Relaxed surfaces of ZrThPb2O6 (Pmma)

Miller indices refer to the conventional cell with roughly a = 5.4 Å, b = 5.4 Å, c = 11.1 Å. A slab's termination, or an adsorbate's site, needn't be the most stable one. Unless it was free, the lattice is the bulk crystal's, which may come from another functional.

A (001) slab (12 O, 4 Pb, 2 Th and 2 Zr atoms), relaxed in r2SCAN with the first 8 atoms held:
20
Lattice="5.4356 0 0 0 5.4511 0 0 0 23.3879" pbc="T T F"
Zr 4.077 0 10.389
Th 1.359 2.726 10.357
O 0 1.262 11.694
O 2.718 1.262 11.694
O 0 4.189 11.694
O 2.718 4.189 11.694
Zr 1.359 0 12.999
Th 4.077 2.726 13.031
Pb 1.359 0 7.825
Pb 4.077 2.726 7.807
O 2.782 1.31 9.056
O 5.372 1.31 9.056
O 2.782 4.142 9.056
O 5.372 4.142 9.056
O 0.064 1.31 14.332
O 2.654 1.31 14.332
O 0.064 4.142 14.332
O 2.654 4.142 14.332
Pb 4.077 0 15.563
Pb 1.359 2.726 15.581
